Relaxed structures from a DFT study of B on Ge's site next to a vacancy of Si in SiGe (F-43m)

They can include metastable forms and reference structures, such as a clean host or a free molecule. Learned potentials proposed many of the starting structures, and made any amorphous part.

A periodic cell (BGe127Si127, charge -1), relaxed in r2SCAN:
255
Lattice="-11.0935 11.0935 11.0935 11.0935 -11.0935 11.0935 11.0935 11.0935 -11.0935" pbc="T T T"
Ge 11.083 11.09 -8.326
Si 6.937 9.696 -6.929
Si 12.468 9.701 -6.943
Si 9.705 12.479 -6.932
Ge 13.861 5.543 -5.545
Ge 5.547 8.301 -5.549
Ge 11.089 8.315 -5.545
Ge 8.326 11.088 -5.54
Ge 5.547 13.868 -5.546
Si 6.94 6.93 -4.153
Si 12.481 6.935 -4.154
Si 6.934 12.478 -4.16
Si 4.157 15.251 -4.156
Si 9.712 4.166 -4.148
Si 15.253 4.175 -4.145
Si 9.721 9.707 -4.145
Ge 2.778 2.781 -2.775
Ge 8.32 2.774 -2.769
Ge 13.871 2.774 -2.765
Ge 5.541 5.531 -2.79
Ge 11.095 5.549 -2.764
Ge 8.32 8.324 -2.765
Ge 5.543 11.09 -2.775
Ge 2.767 19.408 -2.759
Si 4.157 1.388 -1.383
Si 9.709 1.386 -1.386
Si 15.258 1.387 -1.382
Si 6.932 4.163 -1.386
Si 12.488 4.167 -1.38
Si 4.151 6.929 -1.397
Si 9.714 6.942 -1.38
Si 6.933 9.712 -1.382
Si 4.152 12.475 -1.388
Si 4.156 18.02 -1.378
Si 1.379 20.797 -1.378
Ge 2.769 0.001 0.003
Ge 5.536 2.785 0.001
Ge 11.099 2.774 0
Ge 16.647 2.776 0.001
Ge 2.734 5.585 0.001
Ge 8.32 5.553 0
Ge 13.876 5.558 0.002
Ge 5.538 8.321 -0.006
Ge 11.104 8.33 0.002
Ge 2.755 11.103 0.006
Ge 8.322 11.101 0.001
Ge 5.541 13.866 -0.004
Ge 2.762 16.635 0.003
Si 1.378 1.389 1.386
Si 6.936 1.39 1.384
Si 12.486 1.383 1.383
Si 18.03 1.385 1.389
Si 4.136 4.183 1.383
Si 9.717 4.171 1.383
Si 15.262 4.167 1.387
Si 6.93 6.94 1.383
Si 1.324 6.996 1.383
Si 12.504 6.957 1.387
Si 4.148 9.711 1.383
Si 9.713 9.716 1.387
Si 1.355 12.487 1.386
Si 6.932 12.483 1.389
Si 4.149 15.244 1.387
Si 1.372 18.013 1.396
Si -1.46 15.18 1.469
Ge 5.547 0.001 2.769
Ge 11.103 -0.009 2.769
Ge 16.642 -0.007 2.775
Ge -2.774 2.777 2.775
Ge 2.757 2.788 2.77
Ge 8.326 2.78 2.768
Ge 13.876 2.773 2.766
Ge -0.035 5.587 2.774
Ge 5.537 5.556 2.768
Ge 11.11 5.563 2.771
Ge 2.748 8.34 2.774
Ge 8.319 8.33 2.766
Ge -0.068 11.144 2.784
Ge 5.539 11.096 2.775
Ge 2.754 13.864 2.776
Ge -0.026 16.614 2.768
Ge 5.543 16.63 2.767
Ge -2.776 19.395 2.776
Ge 2.766 19.407 2.768
Si 12.489 4.162 4.149
Si 9.708 6.943 4.149
Si -1.435 6.998 4.143
Si 1.346 9.732 4.143
Si -1.455 12.57 4.134
Si -4.071 15.186 4.134
Si 6.939 -1.394 4.15
Si 12.489 -1.401 4.156
Si 4.152 1.393 4.15
Si 9.711 1.382 4.15
Si 15.254 1.385 4.161
Si -4.161 4.167 4.162
Si 1.366 4.182 4.155
Si 6.929 4.165 4.15
Si 4.146 6.942 4.155
Si 6.931 9.707 4.161
Si 4.149 12.484 4.164
Si 1.369 15.251 4.17
Si 6.932 15.252 4.162
Si -1.39 18.01 4.17
Si 4.154 18.016 4.151
Ge 8.323 -5.547 5.546
Ge 5.544 -2.785 5.527
Ge 11.096 -2.778 5.547
Ge 2.761 -0.002 5.527
Ge 8.319 -0.001 5.536
Ge 13.862 -0.004 5.55
Ge -0.001 2.777 5.546
Ge 5.546 2.772 5.536
Ge 11.102 2.775 5.528
Ge 2.768 5.549 5.547
Ge -2.774 5.566 5.54
Ge 8.321 5.556 5.528
Ge -0.016 8.335 5.543
Ge 5.542 8.316 5.55
Ge -2.822 11.117 5.49
Ge 2.754 11.095 5.545
Ge 8.32 11.095 5.548
Ge 13.866 5.544 5.55
Ge 11.091 8.32 5.55
Ge -0.016 13.858 5.557
Ge 5.541 13.873 5.554
Ge -2.783 16.624 5.557
Si 9.716 -6.93 6.93
Si 6.931 -4.153 6.932
Si 12.485 -4.167 6.928
Si 4.145 -1.401 6.896
Si 9.701 -1.384 6.932
Si 15.249 -1.396 6.931
Si 1.393 1.385 6.932
Si 6.931 1.385 6.924
Si 12.467 1.389 6.937
Si -1.384 4.17 6.93
Si 4.162 4.155 6.932
Si 9.721 4.175 6.898
Si -4.158 6.95 6.928
Si 1.379 6.939 6.928
Si 6.935 6.921 6.937
Si 12.48 6.933 6.936
Si -1.428 9.726 6.896
Si 4.151 9.703 6.931
Si 9.703 9.704 6.938
Si -4.16 12.481 6.934
Si 1.383 12.488 6.941
Si 6.931 12.481 6.934
Si -6.94 9.701 6.953
Ge 8.323 -8.317 8.316
Ge 5.545 -5.521 8.341
Ge 11.087 -5.531 8.326
Ge 2.777 -2.769 8.321
Ge 8.305 -2.756 8.323
Ge 13.849 -2.769 8.325
Ge 0.025 -0.001 8.341
Ge 5.52 -0.026 8.272
Ge 11.063 0.012 8.332
Ge -2.77 2.776 8.316
Ge 2.79 2.759 8.323
Ge 8.342 2.796 8.271
Ge 13.857 2.774 8.326
Ge 0.015 5.541 8.326
Ge 5.559 5.517 8.332
Ge 11.092 5.546 8.317
Ge -5.55 5.555 8.315
Ge -2.767 8.326 8.318
Ge 2.777 8.303 8.325
Ge 8.32 8.31 8.326
Ge -5.544 11.097 8.326
Ge -0.016 11.088 8.304
Ge 5.543 11.09 8.318
Si 6.937 -6.925 9.707
Si 12.475 -6.924 9.704
Si 4.169 -4.116 9.741
Si 9.691 -4.133 9.712
Si 1.43 -1.377 9.741
Si 12.452 -1.371 9.714
Si 6.909 -1.348 9.704
Si -1.379 1.391 9.707
Si 4.198 1.363 9.704
Si 9.659 1.418 9.717
Si 1.413 4.145 9.712
Si 6.964 4.113 9.717
Si -4.159 4.162 9.703
Si 12.462 4.154 9.716
Si -1.378 6.929 9.704
Si 4.175 6.906 9.714
Si 9.7 6.916 9.716
Si -4.16 9.704 9.71
Si 1.382 9.698 9.696
Si 6.928 9.699 9.706
Ge 11.089 -8.313 11.093
Ge 8.314 -5.533 11.096
Ge 5.542 -2.706 11.147
Ge 10.988 -2.67 11.112
Ge 2.84 -0.005 11.147
Ge 8.042 0.261 11.089
Ge 5.806 2.496 11.089
Ge 0.013 2.767 11.096
Ge 11.055 2.794 11.111
Ge 2.876 5.442 11.112
Ge -2.767 5.543 11.093
Ge 8.34 5.509 11.111
Ge -5.546 8.317 11.096
Ge 0.038 8.282 11.095
Ge 5.556 8.303 11.1
Ge 11.087 8.31 11.097
Ge -2.762 11.084 11.095
Ge 2.774 11.085 11.088
Ge 8.319 11.088 11.089
Si 9.7 -6.922 12.48
Si 6.929 -4.137 12.479
Si 9.53 -1.208 12.47
Si 1.409 1.383 12.479
Si 4.338 3.984 12.47
Si -1.376 4.154 12.48
Si -4.158 6.926 12.48
Si 1.449 6.872 12.476
Si 6.939 6.902 12.48
Si -6.936 9.705 12.48
Si -1.365 9.683 12.477
Si 4.163 9.696 12.476
Si 9.697 9.696 12.481
Si 4.294 -1.252 12.653
Ge 8.115 2.569 13.708
Ge 5.55 -5.534 13.868
Ge 2.8 -2.747 13.882
Ge 8.233 -2.682 13.867
Ge 0.012 0.004 13.868
Ge 2.865 2.687 13.867
Ge -2.77 2.773 13.869
Ge 0.039 5.512 13.868
Ge 5.596 5.479 13.878
Ge -2.759 8.304 13.863
Ge 2.792 8.296 13.868
B 5.239 -0.307 14.189
Si 6.756 -1.249 15.155
Si 4.297 1.21 15.155
Si 1.45 4.112 15.236
Si -1.365 6.914 15.249
Si 4.185 6.894 15.237
Si 4.16 -4.155 15.265
Si 1.391 -1.386 15.265
Si -1.38 1.386 15.255
Ge 5.535 -2.751 16.638
Ge 2.796 -0.011 16.638
Ge 5.57 2.725 16.583
Ge 0.019 2.774 16.634
Ge 2.788 5.531 16.636
Si 1.402 1.389 18.021
Si 4.179 4.119 17.99
Ge 0.008 -0.002 19.408
Si -1.385 1.388 20.797

A periodic cell (BGe127Si127, charge -1), relaxed in HSE06:
255
Lattice="-11.1025 11.1025 11.1025 11.1025 -11.1025 11.1025 11.1025 11.1025 -11.1025" pbc="T T T"
Ge 11.091 11.1 -8.333
Si 9.713 6.924 -6.925
Si 6.943 9.704 -6.933
Si 12.478 9.71 -6.948
Ge 5.552 8.307 -5.553
Ge 8.32 5.537 -5.537
Ge 13.874 5.549 -5.548
Ge 11.099 8.323 -5.548
Ge 8.333 11.098 -5.542
Ge 5.552 13.88 -5.549
Si 6.946 6.937 -4.154
Si 12.491 6.941 -4.156
Si 6.94 12.489 -4.161
Si 4.161 15.263 -4.157
Si 9.721 4.17 -4.147
Si 15.267 4.179 -4.146
Si 9.73 9.716 -4.146
Ge 2.781 2.784 -2.775
Ge 8.328 2.777 -2.768
Ge 13.883 2.777 -2.766
Ge 5.545 5.536 -2.79
Ge 11.106 5.555 -2.763
Ge 8.328 8.332 -2.766
Ge 5.547 11.099 -2.777
Ge 2.769 19.424 -2.758
Si 4.16 1.39 -1.382
Si 9.718 1.387 -1.385
Si 15.271 1.388 -1.382
Si 6.938 4.167 -1.385
Si 12.499 4.171 -1.379
Si 4.153 6.937 -1.397
Si 9.722 6.949 -1.379
Si 6.939 9.721 -1.382
Si 4.155 12.485 -1.387
Si 4.16 18.035 -1.377
Si 1.381 20.815 -1.377
Ge 2.772 0.003 0.005
Ge 5.54 2.789 0.004
Ge 11.109 2.777 0.002
Ge 16.662 2.779 0.002
Ge 2.731 5.596 0.004
Ge 8.327 5.559 0.002
Ge 13.889 5.563 0.004
Ge 5.542 8.329 -0.004
Ge 11.114 8.338 0.004
Ge 2.756 11.113 0.008
Ge 8.329 11.111 0.002
Ge 5.546 13.877 -0.003
Ge 2.766 16.648 0.005
Ge -0.006 19.42 0.005
Si 4.162 -1.389 1.389
Si 1.379 1.392 1.388
Si 6.943 1.392 1.385
Si 12.498 1.384 1.386
Si 18.045 1.387 1.392
Si 4.137 4.19 1.384
Si 9.725 4.175 1.386
Si 15.277 4.171 1.389
Si 6.935 6.947 1.386
Si 1.317 7.011 1.384
Si 12.514 6.963 1.39
Si 4.151 9.72 1.386
Si 9.722 9.726 1.389
Si 1.354 12.498 1.389
Si 6.938 12.494 1.392
Si 4.153 15.256 1.39
Si 1.375 18.029 1.398
Si -1.456 15.198 1.477
Ge 5.553 0.002 2.772
Ge 11.113 -0.01 2.772
Ge 16.656 -0.007 2.78
Ge -2.776 2.781 2.779
Ge 2.759 2.792 2.773
Ge 8.333 2.783 2.771
Ge 13.889 2.776 2.769
Ge -0.036 5.595 2.778
Ge 5.54 5.562 2.772
Ge 11.119 5.568 2.774
Ge 2.749 8.348 2.778
Ge 8.326 8.338 2.769
Ge 5.544 11.105 2.78
Ge -0.072 11.159 2.79
Ge 2.756 13.876 2.781
Ge -0.022 16.632 2.774
Ge 5.548 16.643 2.77
Ge -2.778 19.41 2.781
Ge 2.77 19.424 2.771
Si -1.437 7.008 4.146
Si 1.345 9.742 4.146
Si -1.456 12.586 4.142
Si -4.068 15.198 4.142
Si 6.946 -1.395 4.153
Si 12.5 -1.403 4.16
Si -1.389 1.388 4.167
Si 4.155 1.395 4.153
Si 9.72 1.383 4.153
Si 15.266 1.386 4.167
Si -4.163 4.172 4.167
Si 1.367 4.189 4.159
Si 6.934 4.169 4.153
Si 12.501 4.165 4.153
Si 4.148 6.949 4.16
Si 9.716 6.951 4.153
Si 6.937 9.715 4.167
Si 4.152 12.494 4.17
Si 1.372 15.264 4.177
Si 4.158 18.03 4.154
Ge 5.55 -2.789 5.53
Ge 2.762 -0.001 5.53
Ge 8.326 0 5.541
Ge 5.55 2.775 5.541
Ge 11.113 2.777 5.532
Ge -2.775 5.573 5.546
Ge 8.327 5.562 5.532
Ge -0.016 8.343 5.549
Ge -2.823 11.129 5.497
Ge 8.331 -5.55 5.553
Ge 11.105 -2.779 5.554
Ge 13.872 -0.004 5.557
Ge 0.001 2.781 5.553
Ge 13.878 5.548 5.557
Ge 2.772 5.554 5.554
Ge 5.547 8.321 5.557
Ge 11.099 8.327 5.557
Ge 2.755 11.103 5.55
Ge 8.328 11.104 5.554
Ge -0.015 13.872 5.566
Ge 5.546 13.885 5.56
Si 9.726 -6.934 6.937
Si 6.937 -4.154 6.94
Si 12.496 -4.17 6.935
Si 4.146 -1.405 6.896
Si 9.709 -1.383 6.94
Si 15.261 -1.397 6.938
Si 1.396 1.387 6.94
Si 6.938 1.387 6.928
Si 12.475 1.391 6.946
Si -1.383 4.175 6.937
Si 4.167 4.158 6.94
Si 9.733 4.182 6.898
Si 1.381 6.945 6.935
Si 6.941 6.925 6.946
Si 12.491 6.94 6.944
Si -4.161 6.956 6.936
Si -1.429 9.735 6.904
Si 4.154 9.71 6.938
Si 9.711 9.713 6.946
Si -4.163 12.492 6.944
Si 1.385 12.498 6.949
Si 6.937 12.492 6.941
Si -6.946 9.708 6.965
Ge 8.331 -8.323 8.324
Ge 5.551 -5.525 8.349
Ge 11.096 -5.533 8.335
Ge 2.779 -2.771 8.328
Ge 8.311 -2.754 8.333
Ge 13.859 -2.77 8.335
Ge 0.026 0.001 8.349
Ge 5.522 -0.029 8.27
Ge 11.068 0.015 8.344
Ge -2.772 2.78 8.324
Ge 2.797 2.76 8.333
Ge 8.353 2.803 8.269
Ge 13.868 2.776 8.334
Ge 0.018 5.545 8.335
Ge 5.566 5.517 8.344
Ge -5.553 5.56 8.324
Ge 11.102 5.551 8.325
Ge -2.768 8.333 8.327
Ge 2.781 8.308 8.335
Ge 8.327 8.317 8.334
Ge -5.548 11.106 8.336
Ge -0.016 11.097 8.313
Ge 5.548 11.099 8.326
Si 9.717 -9.713 9.713
Si 6.944 -6.93 9.716
Si 12.485 -6.928 9.714
Si 9.698 -4.132 9.722
Si 12.46 -1.37 9.724
Si 6.907 -1.345 9.709
Si -1.379 1.393 9.716
Si 4.205 1.356 9.709
Si 9.665 1.431 9.723
Si 1.418 4.147 9.722
Si 6.982 4.115 9.723
Si -4.162 4.166 9.713
Si 12.473 4.158 9.724
Si -1.377 6.934 9.714
Si 4.181 6.909 9.724
Si 9.709 6.923 9.724
Si -4.161 9.712 9.72
Si 1.385 9.705 9.706
Si 6.934 9.707 9.715
Si 4.173 -4.118 9.751
Si 1.433 -1.378 9.751
Ge 11.098 -8.318 11.103
Ge 8.321 -5.536 11.107
Ge 10.984 -2.657 11.125
Ge 8.016 0.297 11.087
Ge 5.848 2.465 11.087
Ge 0.015 2.77 11.107
Ge 11.064 2.802 11.124
Ge 2.894 5.433 11.125
Ge -2.767 5.547 11.103
Ge 8.353 5.513 11.124
Ge -5.549 8.324 11.107
Ge 0.044 8.283 11.106
Ge 5.562 8.308 11.111
Ge -2.762 11.092 11.106
Ge 2.777 11.094 11.098
Ge 8.325 11.098 11.1
Ge 5.546 -2.708 11.159
Ge 2.843 -0.005 11.159
Si 9.708 -6.926 12.492
Si 6.934 -4.14 12.491
Si 9.517 -1.186 12.481
Si 1.411 1.383 12.491
Si 4.365 3.966 12.481
Si -1.375 4.158 12.492
Si -4.16 6.931 12.491
Si 1.459 6.869 12.486
Si 6.947 6.906 12.491
Si -1.362 9.688 12.487
Si 4.168 9.703 12.489
Si 9.704 9.705 12.492
Si 4.291 -1.26 12.666
Ge 8.122 2.571 13.717
Ge 5.555 -5.538 13.882
Ge 2.8 -2.751 13.9
Ge 8.236 -2.678 13.878
Ge 0.013 0.004 13.882
Ge 2.872 2.685 13.878
Ge -2.771 2.776 13.882
Ge 0.043 5.515 13.881
Ge 5.607 5.479 13.892
Ge -2.759 8.31 13.875
Ge 2.796 8.301 13.881
B 5.234 -0.317 14.213
Si 6.762 -1.254 15.178
Si 4.297 1.211 15.178
Si 1.456 4.115 15.249
Si 4.19 6.897 15.248
Si 4.164 -4.161 15.281
Si 1.39 -1.387 15.281
Si -1.38 1.388 15.27
Si -4.164 4.163 15.27
Si -1.363 6.919 15.262
Ge 5.578 2.728 16.599
Ge 0.021 2.776 16.648
Ge 5.537 -2.753 16.657
Ge 2.797 -0.014 16.657
Ge 2.791 5.536 16.652
Si 1.404 1.39 18.039
Si 4.183 4.122 18.006
Ge 0.008 -0.001 19.426

A periodic cell (BGe127Si127, charge -1, net moment 2 μB), relaxed in HSE06:
255
Lattice="-11.1025 11.1025 11.1025 11.1025 -11.1025 11.1025 11.1025 11.1025 -11.1025" pbc="T T T"
Si 9.713 9.712 -9.711
Si 15.264 6.939 -6.935
Si 6.943 9.711 -6.936
Ge 13.871 5.549 -5.55
Ge 11.1 8.32 -5.55
Ge 5.554 13.877 -5.552
Ge 8.335 11.099 -5.543
Si 6.942 6.923 -4.179
Si 12.494 6.943 -4.156
Si 4.161 9.711 -4.163
Si 6.941 12.489 -4.162
Si 4.164 15.263 -4.162
Si 15.265 4.179 -4.15
Si 9.73 9.714 -4.15
Ge 5.549 5.528 -2.802
Ge 11.099 5.548 -2.782
Ge 8.327 8.318 -2.782
Ge 5.55 11.101 -2.775
Ge 2.774 13.878 -2.774
Ge 2.771 19.426 -2.769
Si 6.94 4.162 -1.393
Si 12.492 4.17 -1.389
Si 4.162 6.926 -1.403
Si 9.721 6.942 -1.389
Si 6.94 9.709 -1.392
Si 4.16 12.487 -1.386
Si 1.386 15.264 -1.386
Ge 2.777 0.003 0.001
Ge 8.329 -0.001 -0.001
Ge 0.002 2.779 -0.001
Ge 5.55 2.778 -0.001
Ge 11.104 2.777 -0.003
Ge 16.652 2.777 -0.002
Ge 2.767 5.558 -0.001
Ge 8.328 5.553 -0.003
Ge 13.885 5.561 -0.001
Ge 5.547 8.319 -0.008
Ge 11.112 8.334 -0.001
Ge 2.767 11.104 0.003
Ge 8.328 11.102 -0.002
Ge 5.549 13.882 -0.004
Ge 2.774 16.653 0.001
Ge -0.002 19.428 0.001
Si 4.163 -1.388 1.39
Si 1.387 1.39 1.39
Si 6.941 1.39 1.388
Si 12.489 1.386 1.386
Si 18.043 1.388 1.386
Si 4.158 4.167 1.387
Si 9.72 4.169 1.387
Si 15.267 4.167 1.388
Si 6.937 6.938 1.386
Si 1.371 6.955 1.385
Si 12.506 6.955 1.387
Si 4.159 9.712 1.384
Si 9.718 9.716 1.388
Si 1.372 12.491 1.387
Si 6.938 12.492 1.386
Si 4.16 15.264 1.391
Si 1.38 18.035 1.39
Ge 0 -0.001 2.778
Ge 5.552 0.001 2.779
Ge 11.102 -0.002 2.777
Ge 16.655 -0.003 2.775
Ge -2.774 2.777 2.777
Ge 2.767 2.784 2.779
Ge 8.33 2.779 2.778
Ge 13.879 2.775 2.773
Ge -0.024 5.578 2.778
Ge 5.549 5.551 2.777
Ge 11.113 5.562 2.776
Ge 2.769 8.329 2.777
Ge 8.326 8.328 2.773
Ge -0.025 11.105 2.773
Ge 5.547 11.104 2.775
Ge 2.767 13.875 2.775
Ge -0.018 16.636 2.767
Ge 2.772 19.426 2.776
Si -1.429 6.986 4.15
Si -1.452 12.511 4.1
Si 1.387 -1.389 4.168
Si 6.943 -1.391 4.167
Si 12.49 -1.392 4.165
Si -1.384 1.389 4.169
Si 4.16 1.392 4.167
Si 9.713 1.385 4.166
Si 15.266 1.386 4.164
Si -4.164 4.167 4.162
Si 1.374 4.179 4.165
Si 6.936 4.162 4.166
Si 12.489 4.16 4.163
Si 4.159 6.939 4.165
Si 9.711 6.938 4.163
Si 15.259 6.934 4.17
Si 1.376 9.723 4.156
Si 6.937 9.715 4.164
Si 12.485 9.709 4.17
Si 4.159 12.495 4.167
Si 1.374 15.262 4.162
Si -1.393 18.029 4.162
Ge 16.652 -2.782 5.55
Ge -2.775 5.561 5.544
Ge -0.011 8.334 5.545
Ge -2.839 11.108 5.483
Ge 2.769 11.101 5.55
Ge -0.033 13.864 5.523
Ge -2.79 16.621 5.523
Ge 8.327 -5.544 5.56
Ge 5.55 -2.774 5.558
Ge 11.1 -2.776 5.558
Ge 2.777 -0.001 5.558
Ge 8.323 0.001 5.56
Ge 13.875 -0.001 5.555
Ge 0.006 2.777 5.56
Ge 5.552 2.773 5.56
Ge 11.101 2.775 5.553
Ge 2.774 5.549 5.558
Ge 13.874 5.545 5.555
Ge 8.326 5.55 5.553
Ge 5.55 8.324 5.555
Ge 11.095 8.323 5.555
Ge 8.326 11.105 5.55
Ge 5.547 13.887 5.559
Si 9.721 -6.938 6.937
Si 12.494 -4.171 6.935
Si 12.483 1.386 6.946
Si -1.387 4.17 6.937
Si 9.712 4.162 6.941
Si 1.38 6.943 6.935
Si 6.937 6.932 6.946
Si 12.488 6.937 6.942
Si -4.163 6.955 6.923
Si -6.946 9.709 6.944
Si -1.429 9.729 6.892
Si 4.159 9.713 6.939
Si 9.711 9.716 6.94
Si -4.165 12.49 6.927
Si 1.371 12.494 6.924
Si 6.937 12.492 6.94
Si -1.392 15.262 6.927
Si 6.942 -4.148 6.955
Si 4.171 -1.38 6.951
Si 9.71 -1.386 6.952
Si 1.403 1.391 6.955
Si 6.939 1.389 6.955
Si 4.165 4.159 6.952
Ge 8.328 -8.324 8.325
Ge 11.099 -5.545 8.33
Ge 2.782 -2.769 8.338
Ge 13.871 -2.776 8.329
Ge 11.085 0.009 8.345
Ge -2.773 2.777 8.325
Ge 8.332 2.781 8.337
Ge 0.006 5.548 8.33
Ge 5.56 5.534 8.345
Ge -5.552 5.562 8.316
Ge 11.101 5.55 8.328
Ge -2.775 8.334 8.317
Ge 2.774 8.32 8.329
Ge 8.326 8.326 8.328
Ge -5.551 11.104 8.321
Ge -0.024 11.1 8.3
Ge 5.549 11.102 8.327
Ge -2.778 13.876 8.32
Ge 2.766 13.879 8.32
Ge 5.549 -5.525 8.351
Ge 8.312 -2.747 8.36
Ge 0.026 -0.002 8.351
Ge 5.553 0.003 8.351
Ge 2.804 2.762 8.36
Si 6.94 -6.933 9.716
Si 12.492 -6.938 9.708
Si 9.71 -4.152 9.719
Si 12.477 -1.386 9.719
Si -1.383 1.389 9.716
Si 9.68 1.381 9.749
Si 6.932 4.129 9.749
Si -4.163 4.169 9.709
Si 1.399 4.159 9.719
Si -6.938 6.938 9.718
Si -1.387 6.942 9.708
Si 4.165 6.926 9.719
Si 9.712 6.938 9.717
Si -9.716 9.716 9.718
Si -4.164 9.716 9.712
Si 1.374 9.714 9.699
Si 6.936 9.712 9.716
Si -6.938 12.49 9.712
Si -1.389 12.491 9.709
Si 4.158 12.491 9.711
Si 4.177 -4.116 9.756
Si 1.434 -1.374 9.756
Si 6.959 -1.324 9.778
Si 4.227 1.408 9.778
Ge 8.324 -5.545 11.105
Ge 11.069 -2.747 11.117
Ge 0.006 2.773 11.105
Ge 11.092 2.782 11.097
Ge 2.804 5.518 11.117
Ge 8.332 5.542 11.097
Ge -2.773 5.553 11.101
Ge -5.549 8.328 11.104
Ge 0.006 8.318 11.102
Ge 5.552 8.319 11.106
Ge 2.767 11.099 11.094
Ge 8.33 11.101 11.099
Ge 5.556 -2.708 11.166
Ge 2.843 0.005 11.166
Ge 8.202 0.172 11.227
Ge 5.724 2.651 11.227
Si 9.713 -6.933 12.49
Si 6.938 -4.151 12.491
Si 9.651 -1.324 12.47
Si 1.399 1.387 12.491
Si 4.227 4.1 12.47
Si 9.68 4.129 12.497
Si -1.383 4.162 12.49
Si -4.162 6.938 12.492
Si 1.403 6.923 12.487
Si 6.939 6.924 12.49
Si -1.384 9.709 12.49
Si 4.16 9.711 12.486
Si 4.283 -1.268 12.663
Ge 8.202 2.652 13.706
Ge 5.552 -5.545 13.877
Ge 2.793 -2.758 13.893
Ge 8.263 -2.708 13.873
Ge 0.005 0.001 13.877
Ge 2.843 2.713 13.873
Ge -2.775 2.778 13.879
Ge 0.026 5.528 13.88
Ge 5.553 5.527 13.876
Ge -5.553 5.551 13.88
Ge -2.767 8.319 13.882
Ge 2.777 8.32 13.88
Ge 8.323 8.319 13.877
B 5.232 -0.318 14.197
Si 6.766 -1.268 15.146
Si 4.283 1.215 15.146
Si 6.959 4.1 15.202
Si -1.385 1.388 15.265
Si 1.434 4.123 15.252
Si -4.163 4.167 15.272
Si -1.372 6.925 15.267
Si 4.171 6.927 15.258
Ge 5.537 -2.758 16.637
Ge 2.793 -0.014 16.637
Ge 5.556 2.713 16.586
Ge 0.01 2.777 16.647
Ge 2.782 5.541 16.647
Si 1.403 1.389 18.026
Si 4.177 4.123 17.995
Ge 0.01 -0.001 19.419
Ge 2.782 2.777 19.42
Si -1.382 1.389 20.812
